Relaxed structures: Pm-3m Ca3PN(110) on Fd-3m Si(110)

2 cells of Ca3PN(110) on 3 of Si(110), with [1-10] along [1-1-2]; the film is strained by +0.1% and +0.1% in the plane and +0.0% along its normal. The learned potential PET-MAD placed the film on the substrate, for up to three pairs of terminations. DFT then relaxed up to 6 Å on each side of the interface, with the rest of the substrate held and the rest of the film rigid, and the same atoms of each slab alone.

The strained slab of Pm-3m Ca3PN(110) alone (42 Ca, 14 N and 14 P atoms), relaxed in r2SCAN+rVV10:
70
Lattice="3.8403 5.431 0 -7.6806 5.431 0 0 0 35.84" pbc="T T F"
Ca -2.075 4.156 6.862
Ca -5.885 6.849 6.863
Ca -1.57 8.909 7.827
N -3.221 2.549 7.911
N -7.018 5.233 7.911
Ca 2.409 6.391 7.995
P 0.464 3.642 8.156
P -3.349 6.395 8.19
Ca -0.518 6.241 9.381
Ca -4.438 9.011 9.379
Ca -2.604 3.589 9.884
Ca -6.242 6.16 9.884
Ca 0.528 3.729 11.25
N -1.394 5.095 11.256
P 2.429 6.418 11.282
Ca -3.22 6.576 11.303
N -5.224 7.803 11.256
P -1.414 9.13 11.366
Ca -2.331 3.758 12.939
Ca -6.172 6.473 12.939
Ca -0.411 6.473 12.939
Ca -4.251 9.189 12.939
Ca -1.371 1.042 14.6
N -3.291 2.4 14.6
Ca -5.211 3.758 14.6
P 0.549 3.758 14.6
N -7.132 5.115 14.6
P -3.291 6.473 14.6
Ca -2.331 3.758 16.261
Ca -6.172 6.473 16.261
Ca -0.411 6.473 16.261
Ca -4.251 9.189 16.261
P -1.371 1.042 17.923
P -5.211 3.758 17.923
Ca 0.549 3.758 17.923
N -1.371 5.115 17.923
Ca -3.291 6.473 17.923
N -5.211 7.831 17.923
Ca -2.331 3.758 19.584
Ca -6.172 6.473 19.584
Ca -0.411 6.473 19.584
Ca -4.251 9.189 19.584
Ca -1.371 1.042 21.245
N -3.291 2.4 21.245
Ca -5.211 3.758 21.245
P 0.549 3.758 21.245
N -7.132 5.115 21.245
P -3.291 6.473 21.245
Ca -2.331 3.758 22.907
Ca -6.172 6.473 22.907
Ca -0.411 6.473 22.907
Ca -4.251 9.189 22.907
P -1.405 1.003 24.486
P -5.245 3.719 24.486
Ca 0.574 3.795 24.55
N -1.383 5.099 24.559
Ca -3.266 6.51 24.55
N -5.223 7.815 24.559
Ca -2.5 3.522 25.943
Ca -6.341 6.237 25.943
Ca -0.554 6.274 26.456
Ca -4.394 8.99 26.456
P 0.477 3.666 27.631
P -3.363 6.381 27.631
N -3.206 2.524 27.909
N -7.046 5.239 27.909
Ca 2.333 6.284 27.931
Ca -1.508 8.999 27.931
Ca -2.076 4.127 28.972
Ca -5.916 6.842 28.972
